Relaxed structures: P63/mmc V2AlC(0001) on P63/mmc K3Sb(0001)

13 cells of V2AlC(0001) on 3 of K3Sb(0001), with [7-5-20] along [1-100]; the film is strained by +0.6% and +0.6% in the plane and −0.4% along its normal. The learned potential PET-MAD placed the film on the substrate, for up to three pairs of terminations. DFT then relaxed up to 6 Å on each side of the interface, with the rest of the substrate held and the rest of the film rigid, and the same atoms of each slab alone.

The interface (26 Al, 26 C, 45 K, 15 Sb and 52 V atoms), relaxed in r2SCAN+rVV10:
164
Lattice="0 10.4444 0 -9.0451 -5.2222 0 0 0 51.84" pbc="T T F"
K -9.042 -1.74 6.707
K -6.027 3.482 6.707
K -3.012 8.704 6.707
Sb -6.022 -3.476 8.44
Sb -9.037 1.746 8.44
Sb -3.007 1.746 8.44
K -6.026 -0.003 8.494
K -9.041 5.22 8.494
K -3.011 5.22 8.494
K -3.024 -1.745 10.276
K -6.039 3.477 10.276
K -0.009 3.477 10.276
K -6.03 -3.482 12.05
K -3.015 1.741 12.05
K 0 6.963 12.05
Sb -3.015 -1.741 13.836
K -6.03 0 13.836
K 0 0 13.836
Sb -6.03 3.482 13.836
Sb 0 3.482 13.836
K -3.015 5.222 13.836
K -6.03 -3.482 15.621
K -3.015 1.741 15.621
K 0 6.963 15.621
K -3.015 -1.741 17.397
K -6.03 3.482 17.397
K 0 3.482 17.397
Sb -6.03 -3.482 19.182
K -6.03 0 19.182
K 0 0 19.182
Sb -3.015 1.741 19.182
K -3.015 5.222 19.182
Sb 0 6.963 19.182
K -3.015 -1.741 20.968
K -6.03 3.482 20.968
K 0 3.482 20.968
K -6.03 -3.482 22.743
K -3.015 1.741 22.743
K 0 6.963 22.743
Sb -3.015 -1.741 24.529
K -6.03 0 24.529
K 0 0 24.529
Sb -6.03 3.482 24.529
Sb 0 3.482 24.529
K -3.015 5.222 24.529
K -6.03 -3.482 26.314
K -3.015 1.741 26.314
K 0 6.963 26.314
K -9.044 -1.731 28.007
K -3.021 -1.736 28.011
K -6.026 3.482 28.03
Sb -6.027 -3.44 29.898
Sb -9.037 1.773 29.912
Sb -3.005 1.78 29.902
K -9.035 -5.19 30.674
K -6.022 0.047 30.686
K -3.013 5.259 30.683
K -9.033 -1.7 31.181
K -3.007 -1.694 31.194
K -6.014 3.542 31.246
V -7.383 -2.052 34.198
V -4.625 -1.258 34.222
V -1.827 -0.443 34.22
V -6.693 0.752 34.207
V -3.931 1.547 34.156
V -1.136 2.34 34.199
V -8.796 2.765 34.16
V -6.005 3.564 34.245
V -3.228 4.374 34.209
V -0.455 5.179 34.194
V -8.098 5.568 34.207
V -5.3 6.369 34.157
V -2.521 7.173 34.221
C -6.919 -3.662 35.233
C -9.017 -1.655 35.232
C -8.325 1.163 35.233
C -2.756 2.758 35.231
C -4.145 7.577 35.249
C -6.234 -0.848 35.269
C -3.457 -0.045 35.251
C -0.664 0.757 35.27
C -5.529 1.957 35.261
C -7.633 3.965 35.258
C -4.843 4.782 35.263
C -2.057 5.575 35.268
C -1.355 8.393 35.25
V -8.543 -3.254 36.382
V -5.764 -2.462 36.383
V -2.979 -1.651 36.392
V -7.858 -0.444 36.38
V -5.066 0.363 36.39
V -2.292 1.168 36.383
V -7.163 2.365 36.387
V -4.365 3.161 36.386
V -1.586 3.97 36.382
V -6.457 5.19 36.387
V -3.682 5.983 36.388
V -0.887 6.789 36.384
V -0.197 9.594 36.388
Al -7.391 -2.055 38.544
Al -4.608 -1.252 38.544
Al -1.825 -0.448 38.544
Al -6.695 0.757 38.544
Al -3.912 1.56 38.544
Al -1.129 2.364 38.544
Al -8.783 2.765 38.544
Al -6 3.569 38.544
Al -3.216 4.372 38.544
Al -0.433 5.176 38.544
Al -8.087 5.577 38.544
Al -5.304 6.381 38.544
Al -2.521 7.184 38.544
V -8.553 -3.259 40.687
V -5.77 -2.455 40.687
V -2.987 -1.652 40.687
V -7.858 -0.447 40.687
V -5.074 0.357 40.687
V -2.291 1.16 40.687
V -7.162 2.365 40.687
V -4.379 3.169 40.687
V -1.596 3.972 40.687
V -6.466 5.177 40.687
V -3.683 5.981 40.687
V -0.9 6.784 40.687
V -0.204 9.596 40.687
C -6.931 -3.66 41.811
C -9.018 -1.651 41.811
C -6.235 -0.848 41.811
C -3.452 -0.045 41.811
C -0.669 0.759 41.811
C -8.322 1.161 41.811
C -5.539 1.964 41.811
C -2.756 2.768 41.811
C -7.627 3.973 41.811
C -4.844 4.776 41.811
C -2.06 5.579 41.811
C -4.148 7.588 41.811
C -1.365 8.391 41.811
V -7.394 -2.054 42.928
V -4.611 -1.251 42.928
V -1.828 -0.448 42.928
V -6.698 0.758 42.928
V -3.915 1.561 42.928
V -1.132 2.364 42.928
V -8.786 2.766 42.928
V -6.002 3.57 42.928
V -3.219 4.373 42.928
V -0.436 5.176 42.928
V -8.09 5.578 42.928
V -5.307 6.382 42.928
V -2.523 7.185 42.928
Al -8.558 -3.26 45.128
Al -5.774 -2.457 45.128
Al -2.991 -1.653 45.128
Al -7.862 -0.448 45.128
Al -5.079 0.355 45.128
Al -2.296 1.159 45.128
Al -7.166 2.364 45.128
Al -4.383 3.167 45.128
Al -1.6 3.971 45.128
Al -6.47 5.176 45.128
Al -3.687 5.979 45.128
Al -0.904 6.783 45.128
Al -0.208 9.595 45.128

The strained slab of P63/mmc V2AlC(0001) alone (26 Al, 26 C and 52 V atoms), relaxed in r2SCAN+rVV10:
104
Lattice="0 10.4444 0 -9.0451 -5.2222 0 0 0 24" pbc="T T F"
V -7.396 -2.059 6.535
V -4.613 -1.255 6.535
V -1.83 -0.452 6.535
V -6.7 0.754 6.535
V -3.917 1.557 6.535
V -1.134 2.36 6.535
V -8.787 2.762 6.535
V -6.004 3.566 6.535
V -3.221 4.369 6.535
V -0.438 5.172 6.535
V -8.092 5.574 6.535
V -5.309 6.377 6.535
V -2.525 7.181 6.535
C -6.929 -3.66 7.565
C -9.016 -1.652 7.565
C -6.233 -0.848 7.565
C -3.45 -0.045 7.565
C -0.667 0.758 7.565
C -8.32 1.16 7.565
C -5.537 1.964 7.565
C -2.754 2.767 7.565
C -7.624 3.972 7.565
C -4.841 4.776 7.565
C -2.058 5.579 7.565
C -4.146 7.588 7.565
C -1.362 8.391 7.565
V -8.549 -3.253 8.71
V -5.766 -2.45 8.71
V -2.983 -1.646 8.71
V -7.853 -0.441 8.71
V -5.07 0.362 8.71
V -2.287 1.166 8.71
V -7.157 2.371 8.71
V -4.374 3.174 8.71
V -1.591 3.978 8.71
V -6.462 5.183 8.71
V -3.679 5.986 8.71
V -0.895 6.79 8.71
V -0.2 9.602 8.71
Al -7.393 -2.053 10.871
Al -4.61 -1.25 10.871
Al -1.827 -0.447 10.871
Al -6.697 0.759 10.871
Al -3.914 1.562 10.871
Al -1.131 2.365 10.871
Al -8.784 2.767 10.871
Al -6.001 3.571 10.871
Al -3.218 4.374 10.871
Al -0.435 5.177 10.871
Al -8.088 5.579 10.871
Al -5.305 6.382 10.871
Al -2.522 7.186 10.871
V -8.555 -3.257 13.014
V -5.772 -2.453 13.014
V -2.989 -1.65 13.014
V -7.859 -0.445 13.014
V -5.076 0.359 13.014
V -2.293 1.162 13.014
V -7.163 2.367 13.014
V -4.38 3.171 13.014
V -1.597 3.974 13.014
V -6.468 5.179 13.014
V -3.685 5.983 13.014
V -0.901 6.786 13.014
V -0.206 9.598 13.014
C -6.933 -3.658 14.139
C -9.02 -1.649 14.139
C -6.237 -0.846 14.139
C -3.454 -0.043 14.139
C -0.671 0.761 14.139
C -8.324 1.162 14.139
C -5.541 1.966 14.139
C -2.758 2.769 14.139
C -7.628 3.974 14.139
C -4.845 4.778 14.139
C -2.062 5.581 14.139
C -4.149 7.59 14.139
C -1.366 8.393 14.139
V -7.396 -2.053 15.256
V -4.612 -1.249 15.256
V -1.829 -0.446 15.256
V -6.7 0.759 15.256
V -3.917 1.563 15.256
V -1.134 2.366 15.256
V -8.787 2.768 15.256
V -6.004 3.571 15.256
V -3.221 4.375 15.256
V -0.438 5.178 15.256
V -8.091 5.58 15.256
V -5.308 6.383 15.256
V -2.525 7.187 15.256
Al -8.559 -3.258 17.456
Al -5.776 -2.455 17.456
Al -2.993 -1.651 17.456
Al -7.864 -0.446 17.456
Al -5.08 0.357 17.456
Al -2.297 1.16 17.456
Al -7.168 2.366 17.456
Al -4.385 3.169 17.456
Al -1.601 3.973 17.456
Al -6.472 5.178 17.456
Al -3.689 5.981 17.456
Al -0.906 6.784 17.456
Al -0.21 9.596 17.456

The interface (26 Al, 26 C, 45 K, 15 Sb and 52 V atoms), relaxed in r2SCAN+rVV10:
164
Lattice="0 10.4444 0 -9.0451 -5.2222 0 0 0 53.76" pbc="T T F"
K -9.042 -1.74 7.364
K -6.027 3.482 7.364
K -3.012 8.704 7.364
Sb -6.022 -3.476 9.096
K -6.026 -0.003 9.15
Sb -9.037 1.746 9.096
Sb -3.007 1.746 9.096
K -9.041 5.22 9.15
K -3.011 5.22 9.15
K -3.024 -1.745 10.933
K -6.039 3.477 10.933
K -0.009 3.477 10.933
K -6.03 -3.482 12.707
K -3.015 1.741 12.707
K 0 6.963 12.707
Sb -3.015 -1.741 14.492
K -6.03 0 14.492
K 0 0 14.492
Sb -6.03 3.482 14.492
Sb 0 3.482 14.492
K -3.015 5.222 14.492
K -6.03 -3.482 16.278
K -3.015 1.741 16.278
K 0 6.963 16.278
K -3.015 -1.741 18.053
K -6.03 3.482 18.053
K 0 3.482 18.053
Sb -6.03 -3.482 19.839
K -6.03 0 19.839
K 0 0 19.839
Sb -3.015 1.741 19.839
K -3.015 5.222 19.839
Sb 0 6.963 19.839
K -3.015 -1.741 21.624
K -6.03 3.482 21.624
K 0 3.482 21.624
K -6.03 -3.482 23.4
K -3.015 1.741 23.4
K 0 6.963 23.4
Sb -3.015 -1.741 25.185
K -6.03 0 25.185
K 0 0 25.185
Sb -6.03 3.482 25.185
Sb 0 3.482 25.185
K -3.015 5.222 25.185
K -6.03 -3.482 26.971
K -3.015 1.741 26.971
K 0 6.963 26.971
K -5.736 3.335 28.866
K -0.002 3.804 28.876
K -3.27 8.536 28.883
K -9.022 5.227 29.385
Sb -2.914 1.718 30.472
Sb -9.011 1.837 30.451
Sb -6.089 6.916 30.457
K -5.992 -0.004 31.597
K -2.981 5.25 31.619
K -9.01 -2.604 32.294
K -6.692 3.89 32.283
K -2.176 9.186 32.295
Al -6.592 -0.86 35.539
Al -3.809 -0.083 35.534
Al -0.992 0.725 35.547
Al -8.662 1.151 35.545
Al -5.894 1.958 35.529
Al -3.096 2.759 35.521
Al -4.464 7.576 35.535
Al -7.292 -3.697 35.562
Al -0.333 3.586 35.59
Al -8.009 3.966 35.582
Al -5.165 4.754 35.553
Al -2.4 5.55 35.553
Al -1.723 8.351 35.606
V -7.745 -2.075 37.695
V -4.963 -1.274 37.685
V -2.178 -0.469 37.695
V -7.047 0.737 37.687
V -4.268 1.538 37.67
V -1.481 2.346 37.688
V -6.354 3.549 37.694
V -3.566 4.352 37.693
V -0.787 5.161 37.702
V -8.442 5.557 37.708
V -5.654 6.361 37.682
V -2.877 7.157 37.704
V -0.093 7.967 37.702
C -8.905 -3.276 38.816
C -6.121 -2.477 38.808
C -3.34 -1.672 38.812
C -8.208 -0.465 38.813
C -5.424 0.337 38.803
C -2.646 1.141 38.805
C -7.511 2.345 38.815
C -4.729 3.146 38.804
C -1.944 3.951 38.815
C -6.813 5.159 38.812
C -4.038 5.956 38.815
C -1.252 6.766 38.822
C -0.558 9.575 38.821
V -7.278 -3.68 39.932
V -6.584 -0.868 39.929
V -3.804 -0.065 39.927
V -1.022 0.741 39.934
V -8.67 1.14 39.935
V -5.886 1.941 39.928
V -3.11 2.744 39.927
V -0.323 3.55 39.934
V -7.976 3.952 39.936
V -5.194 4.752 39.931
V -2.412 5.555 39.937
V -4.501 7.567 39.931
V -1.719 8.371 39.938
Al -7.746 -2.075 42.068
Al -4.963 -1.272 42.068
Al -2.18 -0.468 42.068
Al -7.05 0.737 42.068
Al -4.267 1.54 42.068
Al -1.484 2.344 42.068
Al -6.354 3.549 42.068
Al -3.571 4.352 42.068
Al -0.788 5.155 42.068
Al -8.442 5.557 42.068
Al -5.659 6.361 42.068
Al -2.876 7.164 42.068
Al -0.093 7.968 42.068
V -7.283 -3.683 44.216
V -6.587 -0.872 44.216
V -3.804 -0.068 44.216
V -1.021 0.735 44.216
V -8.675 1.137 44.216
V -5.892 1.941 44.216
V -3.108 2.744 44.216
V -0.325 3.547 44.216
V -7.979 3.949 44.216
V -5.196 4.752 44.216
V -2.413 5.556 44.216
V -4.5 7.564 44.216
V -1.717 8.368 44.216
C -8.905 -3.28 45.341
C -6.122 -2.477 45.341
C -3.339 -1.674 45.341
C -8.209 -0.468 45.341
C -5.426 0.335 45.341
C -2.643 1.138 45.341
C -7.514 2.343 45.341
C -4.73 3.147 45.341
C -1.947 3.95 45.341
C -6.818 5.155 45.341
C -4.035 5.959 45.341
C -1.252 6.762 45.341
C -0.556 9.574 45.341
V -7.745 -2.075 46.394
V -4.961 -1.272 46.394
V -2.178 -0.468 46.394
V -7.049 0.737 46.394
V -4.266 1.54 46.394
V -1.482 2.344 46.394
V -6.353 3.549 46.394
V -3.57 4.352 46.394
V -0.787 5.156 46.394
V -8.44 5.558 46.394
V -5.657 6.361 46.394
V -2.874 7.164 46.394
V -0.091 7.968 46.394

The strained slab of P63/mmc V2AlC(0001) alone (26 Al, 26 C and 52 V atoms), relaxed in r2SCAN+rVV10:
104
Lattice="0 10.4444 0 -9.0451 -5.2222 0 0 0 24" pbc="T T F"
Al -7.269 -3.673 6.618
Al -6.573 -0.861 6.618
Al -3.79 -0.058 6.618
Al -1.007 0.746 6.618
Al -8.661 1.147 6.618
Al -5.878 1.951 6.618
Al -3.094 2.754 6.618
Al -0.311 3.558 6.618
Al -7.965 3.959 6.618
Al -5.182 4.763 6.618
Al -2.399 5.566 6.618
Al -4.486 7.575 6.618
Al -1.703 8.378 6.618
V -7.736 -2.069 8.754
V -4.953 -1.265 8.754
V -2.17 -0.462 8.754
V -7.04 0.744 8.754
V -4.257 1.547 8.754
V -1.474 2.35 8.754
V -6.345 3.555 8.754
V -3.561 4.359 8.754
V -0.778 5.162 8.754
V -8.432 5.564 8.754
V -5.649 6.367 8.754
V -2.866 7.171 8.754
V -0.083 7.974 8.754
C -8.896 -3.272 9.874
C -6.113 -2.469 9.874
C -3.33 -1.666 9.874
C -8.201 -0.461 9.874
C -5.418 0.343 9.874
C -2.634 1.146 9.874
C -7.505 2.352 9.874
C -4.722 3.155 9.874
C -1.939 3.958 9.874
C -6.809 5.163 9.874
C -4.026 5.967 9.874
C -1.243 6.77 9.874
C -0.547 9.582 9.874
V -7.273 -3.675 10.993
V -6.577 -0.863 10.993
V -3.794 -0.059 10.993
V -1.011 0.744 10.993
V -8.664 1.146 10.993
V -5.881 1.949 10.993
V -3.098 2.753 10.993
V -0.315 3.556 10.993
V -7.969 3.958 10.993
V -5.185 4.761 10.993
V -2.402 5.565 10.993
V -4.49 7.573 10.993
V -1.707 8.377 10.993
Al -7.738 -2.068 13.129
Al -4.955 -1.265 13.129
Al -2.172 -0.461 13.129
Al -7.042 0.744 13.129
Al -4.259 1.547 13.129
Al -1.476 2.351 13.129
Al -6.346 3.556 13.129
Al -3.563 4.359 13.129
Al -0.78 5.162 13.129
Al -8.434 5.564 13.129
Al -5.651 6.368 13.129
Al -2.868 7.171 13.129
Al -0.084 7.974 13.129
V -7.275 -3.676 15.276
V -6.579 -0.865 15.276
V -3.796 -0.061 15.276
V -1.013 0.742 15.276
V -8.667 1.144 15.276
V -5.883 1.947 15.276
V -3.1 2.751 15.276
V -0.317 3.554 15.276
V -7.971 3.956 15.276
V -5.188 4.759 15.276
V -2.405 5.563 15.276
V -4.492 7.571 15.276
V -1.709 8.375 15.276
C -8.897 -3.273 16.401
C -6.114 -2.47 16.401
C -3.331 -1.667 16.401
C -8.201 -0.461 16.401
C -5.418 0.342 16.401
C -2.635 1.145 16.401
C -7.505 2.35 16.401
C -4.722 3.154 16.401
C -1.939 3.957 16.401
C -6.81 5.162 16.401
C -4.027 5.966 16.401
C -1.244 6.769 16.401
C -0.548 9.581 16.401
V -7.736 -2.068 17.455
V -4.953 -1.264 17.455
V -2.17 -0.461 17.455
V -7.041 0.744 17.455
V -4.258 1.547 17.455
V -1.474 2.351 17.455
V -6.345 3.556 17.455
V -3.562 4.359 17.455
V -0.779 5.163 17.455
V -8.432 5.564 17.455
V -5.649 6.368 17.455
V -2.866 7.171 17.455
V -0.083 7.975 17.455
